Relaxed structures: C2/m BaBiO3(111) on R-3m RbTbS2(10-14)

2 cells of BaBiO3(111) on 3 of RbTbS2(10-14), with [01-1] along [20-2-1]; the film is strained by +2.5% and −0.6% in the plane and −0.7% along its normal. The learned potential PET-MAD placed the film on the substrate, for up to three pairs of terminations. DFT then relaxed up to 6 Å on each side of the interface, with the rest of the substrate held and the rest of the film rigid, and the same atoms of each slab alone.

The interface (32 Ba, 32 Bi, 96 O, 21 Rb, 42 S and 21 Tb atoms), relaxed in r2SCAN+rVV10:
244
Lattice="0 8.9391 0 -12.1858 0 0 0 0 57.6" pbc="T T F"
S -10.153 0.492 6.721
S -6.091 0.492 6.721
S -2.029 0.492 6.721
Rb -12.18 6.745 6.681
Rb -8.118 6.745 6.681
Rb -4.057 6.745 6.681
S -10.154 4.123 7.145
S -6.092 4.123 7.145
S -2.03 4.123 7.145
Tb -8.125 2.213 7.154
Tb -4.063 2.213 7.154
Tb -0.001 2.213 7.154
S -8.124 2.313 9.792
S -4.062 2.313 9.792
S 0 2.313 9.792
Tb -10.156 4.22 9.902
Tb -6.094 4.22 9.902
Tb -2.032 4.22 9.902
Rb -10.153 8.614 9.896
Rb -6.091 8.614 9.896
Rb -2.029 8.614 9.896
S -8.124 6.056 10.117
S -4.062 6.056 10.117
S 0 6.056 10.117
S -10.155 4.152 12.681
S -6.093 4.152 12.681
S -2.031 4.152 12.681
Rb -8.124 1.556 12.904
Rb -4.062 1.556 12.904
Rb 0 1.556 12.904
Tb -8.124 6.026 12.904
Tb -4.062 6.026 12.904
Tb 0 6.026 12.904
S -10.155 7.899 13.127
S -6.093 7.899 13.127
S -2.031 7.899 13.127
S -8.124 5.998 15.676
S -4.062 5.998 15.676
S 0 5.998 15.676
Rb -10.155 3.402 15.899
Rb -6.093 3.402 15.899
Rb -2.031 3.402 15.899
Tb -10.155 7.872 15.899
Tb -6.093 7.872 15.899
Tb -2.031 7.872 15.899
S -8.124 0.806 16.121
S -4.062 0.806 16.121
S 0 0.806 16.121
S -10.155 7.844 18.671
S -6.093 7.844 18.671
S -2.031 7.844 18.671
Tb -8.124 0.778 18.893
Tb -4.062 0.778 18.893
Tb 0 0.778 18.893
Rb -8.124 5.248 18.893
Rb -4.062 5.248 18.893
Rb 0 5.248 18.893
S -10.155 2.652 19.116
S -6.093 2.652 19.116
S -2.031 2.652 19.116
S -4.055 0.74 21.634
S -12.162 0.743 21.683
S -8.143 0.748 21.677
Rb -6.074 7.078 21.804
Tb -10.168 2.64 21.858
Tb -6.077 2.621 21.891
Tb -2.027 2.634 21.893
Rb -2.003 7.073 21.881
S -4.057 4.493 22.014
Rb -10.174 7.061 22.033
S -8.124 4.478 22.146
S -12.157 4.465 22.224
S -6.021 2.554 24.647
S -2.11 2.565 24.614
Rb -3.989 0.053 24.74
S -9.896 2.512 24.784
Tb -3.985 4.595 24.814
Rb -8.049 8.873 24.786
Rb -12.123 0.102 24.892
Tb -7.861 4.575 24.961
S -5.983 6.511 24.98
Tb -0.155 4.401 25.099
S -1.971 6.458 25.101
S -10.155 6.103 25.635
O -11.153 2.62 25.895
O -7.245 4.327 27.047
O -4.204 4.341 26.968
O -0.882 4.286 27.319
Ba -5.888 2.438 28.178
Ba -5.868 6.313 28.202
Bi -8.963 4.464 28.262
Bi -2.838 8.788 28.306
Ba -11.848 2.244 28.427
Bi -2.714 4.31 28.355
Ba -12.049 6.485 28.37
Bi -8.842 8.796 28.352
O -2.874 2.179 28.593
O -9.027 2.011 28.668
O -2.656 6.434 28.666
O -8.501 6.519 28.776
O -0.911 8.845 29.006
O -6.858 8.904 29.073
O -4.581 4.402 29.667
O -10.866 4.505 29.711
O -7.576 4.146 30.03
O -10.043 8.61 30.085
O -3.857 8.723 30.119
O -1.647 4.238 30.216
O -11.85 2.128 31.229
O -5.742 2.114 31.196
Bi -5.883 8.825 31.226
Ba -8.957 2.134 31.311
Bi -5.902 4.268 31.333
Ba -2.904 2.115 31.36
Bi -12.022 4.3 31.388
Ba -8.919 6.478 31.36
Ba -2.909 6.497 31.383
Bi -11.955 8.797 31.35
O -6.038 6.385 31.45
O -0.033 6.432 31.533
O -10.29 4.298 32.542
O -4.197 4.298 32.542
O -7.763 0.104 32.657
O -1.67 0.104 32.657
O -7.099 3.998 33.057
O -1.006 3.998 33.057
O -10.669 8.752 33.179
O -4.576 8.752 33.179
O -8.758 6.599 34.156
O -2.665 6.599 34.156
Ba -11.978 2.01 34.412
Ba -5.885 2.01 34.412
Bi -8.941 4.274 34.386
Bi -2.848 4.274 34.386
Ba -11.996 6.537 34.358
Ba -5.904 6.537 34.358
Bi -8.942 8.743 34.386
Bi -2.849 8.743 34.386
O -9.129 1.947 34.615
O -3.036 1.947 34.615
O -7.221 8.736 35.598
O -1.129 8.736 35.598
O -10.788 4.542 35.713
O -4.695 4.542 35.713
O -10.123 8.436 36.113
O -4.031 8.436 36.113
O -7.6 4.25 36.235
O -1.508 4.25 36.235
O -11.783 2.098 37.212
O -5.69 2.098 37.212
Ba -8.928 2.036 37.414
Ba -2.835 2.036 37.414
Bi -11.967 4.242 37.442
Bi -5.874 4.242 37.442
Bi -11.966 8.711 37.442
Bi -5.873 8.711 37.442
Ba -8.909 6.448 37.468
Ba -2.817 6.448 37.468
O -12.153 6.385 37.672
O -6.061 6.385 37.672
O -10.246 4.234 38.654
O -4.153 4.234 38.654
O -7.72 0.041 38.769
O -1.627 0.041 38.769
O -7.055 3.935 39.169
O -0.962 3.935 39.169
O -10.625 8.688 39.291
O -4.532 8.688 39.291
O -8.714 6.535 40.268
O -2.621 6.535 40.268
Ba -11.934 1.947 40.524
Ba -5.841 1.947 40.524
Bi -8.898 4.21 40.498
Bi -2.805 4.21 40.498
Ba -11.953 6.474 40.47
Ba -5.86 6.474 40.47
Bi -8.899 8.68 40.498
Bi -2.806 8.68 40.498
O -9.085 1.883 40.727
O -2.992 1.883 40.727
O -7.178 8.672 41.71
O -1.085 8.672 41.71
O -10.744 4.478 41.825
O -4.651 4.478 41.825
O -10.08 8.373 42.225
O -3.987 8.373 42.225
O -7.557 4.187 42.347
O -1.464 4.187 42.347
O -11.739 2.034 43.324
O -5.646 2.034 43.324
Ba -8.885 1.972 43.526
Ba -2.792 1.972 43.526
Bi -11.924 4.178 43.554
Bi -5.831 4.178 43.554
Ba -8.866 6.385 43.58
Ba -2.773 6.385 43.58
Bi -11.922 8.648 43.554
Bi -5.829 8.648 43.554
O -12.11 6.321 43.783
O -6.017 6.321 43.783
O -10.203 4.171 44.766
O -4.11 4.171 44.766
O -7.676 8.916 44.881
O -1.583 8.916 44.881
O -7.012 3.871 45.281
O -0.919 3.871 45.281
O -10.582 8.625 45.403
O -4.489 8.625 45.403
O -8.724 6.499 46.434
O -2.631 6.499 46.434
Ba -11.888 1.836 46.587
Ba -5.795 1.836 46.587
Ba -11.886 6.432 46.59
Ba -5.793 6.432 46.59
Bi -8.852 8.622 46.586
Bi -2.759 8.622 46.586
Bi -8.894 4.117 46.684
Bi -2.801 4.117 46.684
O -8.982 1.825 46.806
O -2.889 1.825 46.806
O -7.039 8.609 47.736
O -0.946 8.609 47.736
O -10.941 4.19 47.804
O -4.849 4.19 47.804
O -10.118 8.436 48.228
O -4.025 8.436 48.228
O -7.872 4.123 48.875
O -1.779 4.123 48.875
O -11.875 1.799 49.299
O -5.782 1.799 49.299
O -12.039 6.442 49.381
O -5.946 6.442 49.381
Bi -12.017 4.155 49.594
Bi -5.924 4.155 49.594
Bi -12.001 8.605 49.643
Bi -5.908 8.605 49.643
Ba -9.034 1.604 49.698
Ba -2.941 1.604 49.698
Ba -8.98 6.667 49.814
Ba -2.887 6.667 49.814
O -7.657 8.644 50.629
O -1.564 8.644 50.629
O -10.447 8.587 50.904
O -4.354 8.587 50.904

The strained slab of C2/m BaBiO3(111) alone (32 Ba, 32 Bi and 96 O atoms), relaxed in r2SCAN+rVV10:
160
Lattice="0 8.9391 0 -12.1858 0 0 0 0 38.4" pbc="T T F"
O -10.421 4.344 7.258
O -4.328 4.344 7.258
O -7.118 4.287 7.532
O -1.025 4.286 7.532
Ba -11.902 6.248 8.431
Ba -5.809 6.248 8.431
Ba -11.847 2.381 8.505
Ba -5.755 2.381 8.505
Bi -8.868 4.316 8.506
Bi -2.775 4.315 8.507
Bi -8.852 8.762 8.574
Bi -2.759 8.763 8.574
O -8.814 6.479 8.808
O -2.721 6.479 8.807
O -8.973 2.173 8.86
O -2.88 2.173 8.86
O -6.914 8.8 9.292
O -0.821 8.8 9.291
O -10.701 4.442 9.956
O -4.608 4.441 9.956
O -7.689 4.297 10.41
O -1.596 4.297 10.41
O -9.934 8.728 10.353
O -3.841 8.728 10.353
O -11.877 2.136 11.376
O -5.784 2.136 11.376
Bi -11.953 8.804 11.5
Bi -5.86 8.804 11.5
Ba -8.956 2.145 11.571
Ba -2.863 2.144 11.571
Bi -11.996 4.289 11.59
Bi -5.903 4.289 11.59
Ba -8.95 6.48 11.574
Ba -2.857 6.479 11.574
O -12.129 6.419 11.711
O -6.036 6.419 11.71
O -10.275 4.296 12.77
O -4.182 4.296 12.77
O -7.748 0.102 12.885
O -1.655 0.102 12.885
O -7.084 3.996 13.284
O -0.991 3.996 13.284
O -10.654 8.75 13.407
O -4.561 8.75 13.407
O -8.743 6.597 14.383
O -2.65 6.597 14.383
Ba -11.963 2.009 14.64
Ba -5.87 2.009 14.64
Bi -8.926 4.272 14.614
Bi -2.833 4.272 14.614
Ba -11.982 6.535 14.586
Ba -5.889 6.535 14.586
Bi -8.927 8.741 14.614
Bi -2.834 8.741 14.614
O -9.114 1.945 14.843
O -3.021 1.945 14.843
O -7.207 8.734 15.826
O -1.114 8.734 15.826
O -10.773 4.54 15.941
O -4.68 4.54 15.941
O -10.108 8.434 16.34
O -4.016 8.434 16.34
O -7.585 4.249 16.463
O -1.492 4.249 16.463
O -11.768 2.096 17.439
O -5.675 2.096 17.439
Ba -8.913 2.034 17.642
Ba -2.82 2.034 17.642
Bi -11.952 4.24 17.67
Bi -5.859 4.24 17.67
Ba -8.894 6.446 17.696
Ba -2.801 6.446 17.696
Bi -11.951 8.71 17.67
Bi -5.858 8.71 17.67
O -12.138 6.383 17.899
O -6.045 6.383 17.899
O -10.231 4.232 18.882
O -4.138 4.232 18.882
O -7.705 0.039 18.997
O -1.612 0.039 18.997
O -7.04 3.933 19.396
O -0.947 3.933 19.396
O -10.61 8.687 19.519
O -4.517 8.687 19.519
O -8.699 6.533 20.495
O -2.606 6.533 20.495
Bi -8.883 4.208 20.726
Bi -2.79 4.208 20.726
Ba -11.938 6.472 20.698
Ba -5.845 6.472 20.698
Bi -8.884 8.678 20.726
Bi -2.791 8.678 20.726
Ba -11.919 1.945 20.752
Ba -5.826 1.945 20.752
O -9.07 1.881 20.955
O -2.977 1.881 20.955
O -7.163 8.67 21.938
O -1.07 8.67 21.938
O -10.729 4.477 22.053
O -4.636 4.477 22.053
O -10.065 8.371 22.452
O -3.972 8.371 22.452
O -7.542 4.185 22.575
O -1.449 4.185 22.575
O -11.724 2.032 23.551
O -5.631 2.032 23.551
Ba -8.87 1.97 23.754
Ba -2.777 1.97 23.754
Bi -11.909 4.176 23.782
Bi -5.816 4.176 23.782
Ba -8.851 6.383 23.808
Ba -2.758 6.383 23.808
Bi -11.907 8.646 23.782
Bi -5.814 8.646 23.782
O -12.095 6.319 24.011
O -6.002 6.319 24.011
O -10.188 4.169 24.994
O -4.095 4.169 24.994
O -7.661 8.914 25.109
O -1.568 8.914 25.109
O -6.997 3.869 25.508
O -0.904 3.869 25.508
O -10.566 8.623 25.631
O -4.474 8.623 25.631
O -8.709 6.497 26.662
O -2.616 6.497 26.662
Ba -11.873 1.834 26.815
Ba -5.78 1.834 26.815
Ba -11.87 6.43 26.818
Ba -5.778 6.43 26.818
Bi -8.837 8.62 26.813
Bi -2.744 8.62 26.813
Bi -8.879 4.115 26.912
Bi -2.786 4.115 26.912
O -8.967 1.823 27.034
O -2.874 1.823 27.034
O -10.927 4.189 28.032
O -4.834 4.189 28.032
O -7.024 8.607 27.963
O -0.931 8.607 27.963
O -10.103 8.434 28.455
O -4.01 8.434 28.455
O -7.857 4.121 29.103
O -1.764 4.121 29.103
O -11.86 1.797 29.526
O -5.767 1.797 29.526
O -12.024 6.441 29.609
O -5.931 6.441 29.609
Bi -12.002 4.153 29.821
Bi -5.909 4.153 29.821
Ba -9.018 1.602 29.926
Ba -2.925 1.602 29.926
Bi -11.986 8.603 29.871
Bi -5.893 8.603 29.871
Ba -8.965 6.665 30.041
Ba -2.872 6.665 30.041
O -7.642 8.643 30.857
O -1.549 8.643 30.857
O -10.432 8.585 31.132
O -4.339 8.585 31.132

The interface (32 Ba, 32 Bi, 96 O, 21 Rb, 42 S and 21 Tb atoms), relaxed in r2SCAN+rVV10:
244
Lattice="0 8.9391 0 -12.1858 0 0 0 0 57.6" pbc="T T F"
S -10.153 0.492 6.824
S -6.091 0.492 6.824
S -2.029 0.492 6.824
Rb -12.18 6.745 6.784
Rb -8.118 6.745 6.784
Rb -4.057 6.745 6.784
S -10.154 4.123 7.247
S -6.092 4.123 7.247
S -2.03 4.123 7.247
Tb -8.125 2.213 7.256
Tb -4.063 2.213 7.256
Tb -0.001 2.213 7.256
S -8.124 2.313 9.894
S -4.062 2.313 9.894
S 0 2.313 9.894
Tb -10.156 4.22 10.004
Tb -6.094 4.22 10.004
Tb -2.032 4.22 10.004
Rb -10.153 8.614 9.998
Rb -6.091 8.614 9.998
Rb -2.029 8.614 9.998
S -8.124 6.056 10.219
S -4.062 6.056 10.219
S 0 6.056 10.219
S -10.155 4.152 12.784
S -6.093 4.152 12.784
S -2.031 4.152 12.784
Rb -8.124 1.556 13.006
Rb -4.062 1.556 13.006
Rb 0 1.556 13.006
Tb -8.124 6.026 13.006
Tb -4.062 6.026 13.006
Tb 0 6.026 13.006
S -10.155 7.899 13.229
S -6.093 7.899 13.229
S -2.031 7.899 13.229
S -8.124 5.998 15.778
S -4.062 5.998 15.778
S 0 5.998 15.778
Rb -10.155 3.402 16.001
Rb -6.093 3.402 16.001
Rb -2.031 3.402 16.001
Tb -10.155 7.872 16.001
Tb -6.093 7.872 16.001
Tb -2.031 7.872 16.001
S -8.124 0.806 16.223
S -4.062 0.806 16.223
S 0 0.806 16.223
S -10.155 7.844 18.773
S -6.093 7.844 18.773
S -2.031 7.844 18.773
Tb -8.124 0.778 18.995
Tb -4.062 0.778 18.995
Tb 0 0.778 18.995
Rb -8.124 5.248 18.995
Rb -4.062 5.248 18.995
Rb 0 5.248 18.995
S -10.155 2.652 19.218
S -6.093 2.652 19.218
S -2.031 2.652 19.218
S -4.054 0.74 21.727
S -12.157 0.736 21.809
S -8.151 0.732 21.795
Rb -2.012 7.093 21.937
Tb -6.123 2.596 21.967
Tb -2.01 2.579 21.963
Rb -6.109 7.096 21.971
Tb -10.136 2.674 22.062
S -4.058 4.49 22.075
Rb -10.145 7.058 22.062
S -8.104 4.486 22.238
S -0.011 4.482 22.247
S -5.93 2.522 24.705
Tb -4.088 4.56 24.687
S -2.164 2.554 24.756
S -10.141 2.718 24.894
Rb -4 8.885 24.898
Rb -8.065 0.034 25.003
Rb -12.173 0.029 25.054
Tb -0.228 4.364 25.086
S -2.062 6.31 25.081
Tb -7.864 4.333 25.203
S -6.064 6.351 25.166
S -10.112 5.971 25.991
O -9.914 7.508 26.568
O -0.755 4.143 27.221
O -7.431 4.126 27.27
O -3.153 8.752 27.49
Bi -5.279 4.217 28.256
Bi -5.068 8.738 28.313
Ba -2.234 2.063 28.375
Ba -2.28 6.459 28.362
Bi -11.329 4.289 28.516
Ba -8.014 6.415 28.485
Bi -11.355 8.581 28.541
O -10.992 2.184 28.601
O -5.118 2.002 28.683
Ba -8.245 2.177 28.667
O -5.26 6.444 28.774
O -11.742 6.475 28.833
O -3.374 4.224 29.529
O -9.56 4.503 29.636
O -0.926 0.053 29.699
O -7.231 8.807 29.682
O -6.492 4.133 30.028
O -0.303 4.085 30.217
O -10.15 8.578 30.229
O -4.064 8.712 30.277
O -2.084 6.584 31.229
Ba -5.239 2.025 31.372
Bi -2.243 4.264 31.372
O -8.106 6.524 31.377
Ba -5.242 6.519 31.391
Bi -8.287 8.682 31.449
Bi -2.227 8.703 31.421
O -8.503 1.881 31.544
Ba -11.373 1.986 31.466
Bi -8.272 4.321 31.482
Ba -11.429 6.457 31.522
O -2.356 1.89 31.558
O -6.572 8.718 32.643
O -0.479 8.718 32.643
O -10.138 4.525 32.758
O -4.045 4.525 32.758
O -9.474 8.419 33.158
O -3.381 8.419 33.158
O -6.951 4.233 33.28
O -0.858 4.233 33.28
O -11.133 2.08 34.257
O -5.04 2.08 34.257
Ba -8.279 2.018 34.459
Ba -2.186 2.018 34.459
Bi -11.318 4.224 34.487
Bi -5.225 4.224 34.487
Ba -8.26 6.431 34.513
Ba -2.167 6.431 34.513
Bi -11.316 8.694 34.487
Bi -5.223 8.694 34.487
O -11.504 6.367 34.716
O -5.411 6.367 34.716
O -9.597 4.217 35.699
O -3.504 4.217 35.699
O -7.07 0.023 35.814
O -0.977 0.023 35.814
O -6.406 3.917 36.214
O -0.313 3.917 36.214
O -9.976 8.671 36.336
O -3.883 8.671 36.336
O -8.065 6.518 37.312
O -1.972 6.518 37.312
Bi -8.248 4.193 37.543
Bi -2.155 4.193 37.543
Ba -11.303 6.456 37.515
Ba -5.21 6.456 37.515
Bi -8.249 8.662 37.543
Bi -2.156 8.662 37.543
Ba -11.285 1.929 37.569
Ba -5.192 1.929 37.569
O -8.436 1.866 37.772
O -2.343 1.866 37.772
O -6.529 8.655 38.755
O -0.436 8.655 38.755
O -10.095 4.461 38.87
O -4.002 4.461 38.87
O -9.431 8.355 39.27
O -3.338 8.355 39.27
O -6.907 4.17 39.392
O -0.815 4.17 39.392
O -11.09 2.017 40.368
O -4.997 2.017 40.368
Ba -8.235 1.955 40.571
Ba -2.142 1.955 40.571
Bi -11.274 4.161 40.599
Bi -5.181 4.161 40.599
Ba -8.216 6.367 40.625
Ba -2.123 6.367 40.625
Bi -11.273 8.63 40.599
Bi -5.18 8.63 40.599
O -11.46 6.304 40.828
O -5.367 6.304 40.828
O -9.553 4.154 41.811
O -3.46 4.154 41.811
O -7.027 8.899 41.926
O -0.934 8.899 41.926
O -6.362 3.854 42.326
O -0.269 3.854 42.326
O -9.932 8.607 42.448
O -3.839 8.607 42.448
O -8.021 6.455 43.424
O -1.928 6.455 43.424
Ba -11.26 6.393 43.627
Ba -5.167 6.393 43.627
Ba -11.241 1.866 43.681
Ba -5.148 1.866 43.681
Bi -8.204 4.129 43.655
Bi -2.112 4.129 43.655
Bi -8.206 8.599 43.655
Bi -2.113 8.599 43.655
O -8.392 1.802 43.884
O -2.299 1.802 43.884
O -6.485 8.591 44.867
O -0.392 8.591 44.867
O -10.051 4.398 44.982
O -3.958 4.398 44.982
O -9.387 8.292 45.381
O -3.294 8.292 45.381
O -6.864 4.106 45.504
O -0.771 4.106 45.504
O -11.062 1.988 46.532
O -4.969 1.988 46.532
Ba -8.194 1.968 46.677
Ba -2.101 1.968 46.677
Bi -11.233 4.115 46.723
Bi -5.14 4.115 46.723
Ba -8.18 6.247 46.685
Ba -2.087 6.247 46.685
Bi -11.249 8.552 46.704
Bi -5.157 8.552 46.704
O -11.37 6.264 46.886
O -5.277 6.264 46.886
O -7.208 8.656 47.782
O -1.115 8.656 47.782
O -9.384 4.121 47.866
O -3.291 4.121 47.866
O -6.368 3.93 48.36
O -0.275 3.93 48.36
O -10.184 8.54 48.843
O -4.092 8.54 48.843
O -8.312 6.436 49.527
O -2.219 6.436 49.527
O -8.474 1.762 49.618
O -2.381 1.762 49.618
Bi -8.219 8.575 49.573
Bi -2.127 8.575 49.573
Ba -11.484 6.281 49.739
Ba -5.391 6.281 49.739
Ba -11.422 1.882 49.79
Ba -5.33 1.882 49.79
Bi -8.55 4.084 49.856
Bi -2.457 4.084 49.856
O -10.412 4.113 50.682
O -4.319 4.113 50.682
O -6.595 8.589 50.761
O -0.502 8.589 50.761

The strained slab of C2/m BaBiO3(111) alone (32 Ba, 32 Bi and 96 O atoms), relaxed in r2SCAN+rVV10:
160
Lattice="0 8.9391 0 -12.1858 0 0 0 0 38.4" pbc="T T F"
O -6.768 4.189 7.514
O -0.675 4.19 7.514
O -9.051 8.665 7.606
O -2.958 8.666 7.605
Bi -10.92 8.687 8.415
Bi -4.827 8.689 8.415
Ba -8.033 1.951 8.523
Ba -1.938 1.952 8.522
Ba -7.981 6.496 8.554
Ba -1.891 6.496 8.554
O -11.026 2.066 8.704
O -4.934 2.064 8.705
Bi -11.247 4.2 8.701
Bi -5.154 4.199 8.701
O -11.163 6.341 8.782
O -5.067 6.34 8.781
O -9.292 4.231 9.419
O -3.199 4.229 9.42
O -6.994 8.815 9.919
O -0.901 8.816 9.919
O -10.082 8.656 10.398
O -3.989 8.656 10.398
O -6.189 4.122 10.486
O -0.097 4.121 10.486
O -8.108 6.495 11.401
O -2.016 6.496 11.4
Ba -11.275 1.873 11.593
Ba -5.183 1.873 11.593
Bi -8.212 4.226 11.576
Bi -2.12 4.226 11.576
Ba -11.291 6.526 11.585
Ba -5.197 6.527 11.585
Bi -8.235 8.658 11.552
Bi -2.142 8.658 11.552
O -8.402 1.853 11.728
O -2.31 1.853 11.729
O -6.519 8.674 12.774
O -0.426 8.674 12.774
O -10.085 4.48 12.889
O -3.993 4.48 12.889
O -9.421 8.374 13.288
O -3.328 8.374 13.288
O -6.898 4.188 13.411
O -0.805 4.188 13.411
O -11.08 2.035 14.387
O -4.987 2.035 14.387
Ba -8.226 1.974 14.59
Ba -2.133 1.974 14.59
Bi -11.265 4.179 14.618
Bi -5.172 4.179 14.618
Ba -8.207 6.386 14.644
Ba -2.114 6.386 14.644
Bi -11.264 8.649 14.618
Bi -5.171 8.649 14.618
O -11.451 6.322 14.847
O -5.358 6.322 14.847
O -9.544 4.172 15.83
O -3.451 4.172 15.83
O -7.017 8.918 15.945
O -0.924 8.918 15.945
O -6.353 3.873 16.344
O -0.26 3.873 16.344
O -9.923 8.626 16.466
O -3.83 8.626 16.466
O -8.012 6.473 17.443
O -1.919 6.473 17.443
Ba -11.251 6.411 17.646
Ba -5.158 6.411 17.646
Ba -11.232 1.885 17.7
Ba -5.139 1.885 17.7
Bi -8.195 4.148 17.674
Bi -2.102 4.148 17.674
Bi -8.197 8.617 17.674
Bi -2.104 8.617 17.674
O -8.383 1.821 17.903
O -2.29 1.821 17.903
O -6.476 8.61 18.886
O -0.383 8.61 18.886
O -10.042 4.416 19.001
O -3.949 4.416 19.001
O -9.378 8.31 19.4
O -3.285 8.31 19.4
O -6.855 4.125 19.522
O -0.762 4.125 19.522
O -11.037 1.972 20.499
O -4.944 1.972 20.499
Ba -8.182 1.91 20.702
Ba -2.09 1.91 20.702
Bi -11.221 4.116 20.73
Bi -5.128 4.116 20.73
Bi -11.22 8.586 20.73
Bi -5.127 8.586 20.73
Ba -8.164 6.322 20.756
Ba -2.071 6.322 20.756
O -11.408 6.259 20.959
O -5.315 6.259 20.959
O -9.5 4.109 21.942
O -3.407 4.109 21.942
O -6.974 8.854 22.057
O -0.881 8.854 22.057
O -6.309 3.809 22.456
O -0.217 3.809 22.456
O -9.879 8.562 22.578
O -3.786 8.562 22.578
O -7.968 6.41 23.555
O -1.876 6.41 23.555
Ba -11.188 1.821 23.811
Ba -5.095 1.821 23.811
Bi -8.152 4.084 23.786
Bi -2.059 4.084 23.786
Ba -11.207 6.348 23.758
Ba -5.114 6.348 23.758
Bi -8.153 8.554 23.785
Bi -2.06 8.554 23.785
O -8.339 1.758 24.015
O -2.246 1.758 24.015
O -6.432 8.546 24.998
O -0.339 8.546 24.998
O -9.998 4.353 25.113
O -3.905 4.353 25.113
O -9.334 8.247 25.512
O -3.241 8.247 25.512
O -6.811 4.061 25.634
O -0.718 4.061 25.634
O -11.009 1.943 26.662
O -4.916 1.943 26.662
Ba -8.141 1.923 26.808
Ba -2.048 1.923 26.808
Ba -8.127 6.202 26.816
Ba -2.034 6.202 26.816
Bi -11.197 8.507 26.835
Bi -5.104 8.507 26.835
Bi -11.18 4.07 26.854
Bi -5.088 4.07 26.854
O -11.317 6.219 27.017
O -5.224 6.219 27.017
O -7.155 8.611 27.913
O -1.062 8.611 27.913
O -9.332 4.076 27.997
O -3.239 4.076 27.997
O -6.315 3.885 28.491
O -0.222 3.885 28.491
O -10.132 8.496 28.973
O -4.039 8.496 28.973
O -8.421 1.717 29.748
O -2.328 1.717 29.748
O -8.259 6.391 29.658
O -2.167 6.391 29.658
Bi -8.167 8.53 29.704
Bi -2.074 8.53 29.704
Ba -11.37 1.837 29.921
Ba -5.277 1.837 29.921
Ba -11.431 6.236 29.87
Ba -5.338 6.236 29.87
Bi -8.497 4.04 29.987
Bi -2.404 4.04 29.987
O -10.359 4.068 30.812
O -4.266 4.068 30.812
O -6.542 8.544 30.892
O -0.449 8.544 30.892
